Relaxed surfaces of SbBi2 (P-3m1)

Miller indices refer to the conventional cell with roughly a = 4.5 Å, c = 5.7 Å. A slab's termination, or an adsorbate's site, needn't be the most stable one. Unless it was free, the lattice is the bulk crystal's, which may come from another functional.

A (01-11) slab (10 Bi and 5 Sb atoms), relaxed in r2SCAN+rVV10:
15
Lattice="4.4923 0 0 -2.2461 6.7701 0 0 0 27.2513" pbc="T T F"
Bi 0 4.56 7.256
Bi 2.246 2.215 7.381
Sb 2.246 6.76 7.42
Bi 0 0.059 10.41
Sb 2.246 2.276 10.369
Bi 0 4.487 10.362
Bi 2.246 2.262 13.552
Sb 0 4.471 13.626
Bi 2.246 6.681 13.699
Bi 2.246 2.113 16.841
Bi 0 4.456 16.889
Sb 2.246 6.667 16.882
Sb 2.246 2.182 19.831
Bi 2.246 6.727 19.87
Bi 0 4.382 19.996

A (02-21) slab (18 Bi and 9 Sb atoms), relaxed in r2SCAN+rVV10 with the first 13 atoms held:
27
Lattice="4.4923 0 0 -2.2461 11.7445 0 0 0 30.3987" pbc="T T F"
Sb 0 7.805 11.529
Bi 2.246 9.932 12.156
Bi 2.246 0.451 12.736
Sb 0 2.577 13.364
Bi 2.246 4.704 13.992
Bi 0 6.967 14.572
Sb 2.246 9.094 15.199
Bi 0 11.221 15.827
Bi 0 1.74 16.407
Sb 2.246 3.866 17.035
Bi 0 5.993 17.663
Bi 2.246 8.256 18.242
Sb 0 10.383 18.87
Bi 0.002 4.169 7.264
Sb 2.249 6.05 7.89
Bi -0.001 8.625 8.611
Bi 2.244 10.636 9.102
Sb 2.244 1.312 9.799
Bi -0.002 3.274 10.198
Bi 2.246 5.784 10.894
Bi 0 0.659 19.504
Bi 2.248 3.169 20.2
Sb 0.002 5.132 20.6
Bi 2.248 7.552 21.297
Bi 0.001 9.563 21.788
Sb -0.003 0.394 22.509
Bi 2.244 2.275 23.135

A (10-10) slab (8 Bi and 4 Sb atoms), relaxed in r2SCAN+rVV10:
12
Lattice="4.4923 0 0 0 5.5407 0 0 0 28.7248" pbc="T T F"
Bi 0 3.654 7.067
Sb 2.246 5.245 8.234
Bi 0 1.892 9.64
Bi 2.246 3.645 10.827
Sb 0 0.075 12.477
Bi 2.246 1.669 13.663
Bi 0 3.872 15.062
Sb 2.246 5.466 16.248
Bi 0 1.896 17.898
Bi 2.246 3.648 19.085
Sb 0 0.295 20.491
Bi 2.246 1.886 21.657

A (01-12) slab (14 Bi and 7 Sb atoms), relaxed in r2SCAN+rVV10:
21
Lattice="4.4923 0 0 0 9.552 0 0 0 29.4256" pbc="T T F"
Bi 2.246 2.219 7.358
Sb 0 0.313 7.943
Bi 2.246 7.358 8.674
Bi 0 5.344 9.44
Sb 2.246 3.072 10.204
Bi 0 1.094 10.884
Bi 2.246 8.293 11.641
Sb 0 6.263 12.336
Bi 2.246 4.175 13.268
Bi 0 2.044 14.066
Sb 2.246 9.507 14.713
Bi 0 7.418 15.36
Bi 2.246 5.287 16.157
Sb 0 3.2 17.089
Bi 2.246 1.169 17.785
Bi 0 8.368 18.542
Sb 2.246 6.39 19.221
Bi 0 4.118 19.986
Bi 2.246 2.104 20.752
Sb 0 9.149 21.483
Bi 2.246 7.244 22.068

A (11-22) slab (36 Bi and 18 Sb atoms), relaxed in r2SCAN+rVV10 with the first 24 atoms held:
54
Lattice="7.7808 0 0 0 14.266 0 0 0 30.1625" pbc="T T F"
Bi 5.187 1.432 11.852
Bi 5.187 8.565 11.852
Sb 3.89 4.244 12.464
Sb 3.89 11.377 12.464
Bi 2.594 7.055 13.076
Bi 2.594 14.188 13.076
Bi 1.297 2.847 13.597
Bi 1.297 9.98 13.597
Sb 0 5.658 14.209
Sb 0 12.791 14.209
Bi 6.484 1.337 14.821
Bi 6.484 8.47 14.821
Bi 5.187 4.261 15.342
Bi 5.187 11.394 15.342
Sb 3.89 7.073 15.954
Sb 3.89 14.206 15.954
Bi 2.594 2.751 16.566
Bi 2.594 9.884 16.566
Bi 1.297 5.676 17.086
Bi 1.297 12.809 17.086
Sb 0 1.354 17.698
Sb 0 8.487 17.698
Bi 6.484 4.166 18.31
Bi 6.484 11.299 18.31
Sb 0.031 14.046 7.381
Bi 6.67 2.437 7.88
Bi 6.671 9.822 7.903
Bi 5.444 12.559 8.303
Bi 5.252 5.765 8.359
Sb 4.262 8.448 8.94
Sb 4.037 1.518 9.043
Bi 2.892 4.184 9.557
Bi 2.591 11.352 9.736
Bi 1.401 14.101 10.012
Bi 1.329 7.176 10.205
Sb 0.116 9.836 10.615
Sb 7.695 2.826 10.652
Bi 6.622 5.581 11.093
Bi 6.429 12.869 11.297
Bi 5.242 6.995 18.865
Bi 5.049 0.017 19.07
Sb 3.977 2.772 19.51
Sb 3.774 10.029 19.548
Bi 2.562 12.688 19.957
Bi 2.489 5.763 20.15
Bi 1.3 8.512 20.426
Bi 0.999 1.414 20.605
Sb 7.634 4.081 21.12
Sb 7.409 11.416 21.223
Bi 6.42 14.099 21.804
Bi 6.227 7.305 21.86
Bi 5.001 3.161 22.283
Bi 5.001 10.042 22.259
Sb 3.859 5.818 22.781
